Relaxed structures from a DFT study of gaseous Nb(OEt)5; name: pentaethoxoniobium

They can include metastable forms and fragments. An ion may have rearranged or come apart. Learned potentials proposed many of the starting structures.

The neutral form of Nb(OEt)5 (10 C, 25 H, 1 Nb and 5 O atoms, singlet), relaxed in ωB97X-D3(BJ):
41
pbc="F F F"
Nb 0.235 -0.011 -0.527
C -3.413 -0.611 -0.464
C -2.394 -1.227 -1.411
O -1.125 -1.329 -0.793
H -4.405 -0.549 -0.94
H -3.503 -1.215 0.453
H -3.106 0.408 -0.174
H -2.708 -2.245 -1.702
H -2.31 -0.624 -2.332
C 1.51 -3.399 1.522
C 0.521 -2.253 1.668
O 0.885 -1.174 0.848
H 2.526 -3.073 1.796
H 1.528 -3.758 0.481
H 1.228 -4.241 2.174
H 0.483 -1.914 2.72
H -0.496 -2.583 1.383
C -1.135 0.912 2.816
C 0.173 1.362 2.183
O 0.07 1.38 0.772
H -1.958 1.582 2.522
H -1.39 -0.11 2.491
H -1.059 0.915 3.916
H 0.996 0.692 2.485
H 0.429 2.383 2.514
C 3.875 0.265 -0.283
C 3.116 -0.674 -1.206
O 1.834 -0.158 -1.521
H 3.98 1.26 -0.743
H 3.341 0.375 0.674
H 4.882 -0.13 -0.071
H 3.66 -0.811 -2.156
H 3 -1.664 -0.732
C -0.887 3.313 -2.785
C -1.472 2.299 -1.814
O -0.65 1.164 -1.726
H -1.536 4.201 -2.852
H 0.111 3.633 -2.448
H -0.788 2.875 -3.791
H -2.482 1.991 -2.144
H -1.567 2.74 -0.804

The cation of Nb(OEt)5 (10 C, 25 H, 1 Nb and 5 O atoms, charge +1, doublet), relaxed in ωB97X-D3(BJ):
41
pbc="F F F"
Nb -0.124 0.291 -0.271
C -3.717 -0.204 0.126
C -2.835 -1.016 -0.802
O -1.467 -0.995 -0.358
H -4.764 -0.252 -0.212
H -3.67 -0.595 1.153
H -3.412 0.855 0.133
H -3.142 -2.073 -0.827
H -2.868 -0.626 -1.832
C 1.619 -3.664 1.536
C 0.71 -2.758 0.735
O 0.844 -1.418 1.009
H 1.446 -3.537 2.614
H 2.676 -3.443 1.321
H 1.427 -4.716 1.274
H -0.378 -2.97 0.883
H 0.805 -2.879 -0.369
C -1.138 0.484 3.288
C 0.124 1.131 2.754
O 0.11 1.168 1.323
H -2.031 1.04 2.963
H -1.225 -0.559 2.943
H -1.12 0.478 4.389
H 1.025 0.576 3.06
H 0.222 2.172 3.096
C 3.361 0.965 -0.377
C 2.783 0.066 -1.452
O 1.38 -0.14 -1.255
H 2.876 1.955 -0.386
H 3.231 0.519 0.622
H 4.438 1.115 -0.548
H 2.905 0.501 -2.456
H 3.261 -0.927 -1.451
C 0.193 2.438 -3.31
C -1.032 2.475 -2.418
O -0.869 1.6 -1.301
H 0.05 3.117 -4.165
H 1.088 2.767 -2.759
H 0.367 1.424 -3.702
H -1.938 2.153 -2.957
H -1.213 3.483 -2.014

The anion of Nb(OEt)5 (10 C, 25 H, 1 Nb and 5 O atoms, charge -1, doublet), relaxed in ωB97X-D3(BJ):
41
pbc="F F F"
Nb 0.048 -0.138 -0.432
C -3.579 -0.603 -0.144
C -2.62 -1.501 -0.919
O -1.349 -1.531 -0.323
H -4.589 -0.612 -0.594
H -3.658 -0.936 0.905
H -3.202 0.432 -0.151
H -3.02 -2.537 -0.944
H -2.555 -1.14 -1.962
C 1.294 -3.394 0.653
C 0.747 -2.343 1.621
O 0.936 -1.037 1.174
H 2.379 -3.263 0.503
H 0.793 -3.298 -0.323
H 1.118 -4.416 1.035
H 1.244 -2.474 2.609
H -0.333 -2.549 1.775
C -1.197 0.925 2.868
C -0.043 1.554 2.094
O -0.236 1.445 0.708
H -2.154 1.389 2.578
H -1.252 -0.151 2.638
H -1.061 1.045 3.958
H 0.901 1.065 2.399
H 0.035 2.631 2.353
C 3.419 0.848 -0.4
C 2.977 -0.415 -1.134
O 1.636 -0.345 -1.533
H 3.267 1.737 -1.034
H 2.826 0.973 0.521
H 4.486 0.792 -0.12
H 3.608 -0.563 -2.034
H 3.132 -1.287 -0.472
C 0.17 2.815 -2.409
C -1.169 2.158 -2.067
O -1.061 0.786 -1.857
H 0.041 3.887 -2.643
H 0.862 2.728 -1.557
H 0.631 2.314 -3.276
H -1.885 2.35 -2.898
H -1.583 2.658 -1.165
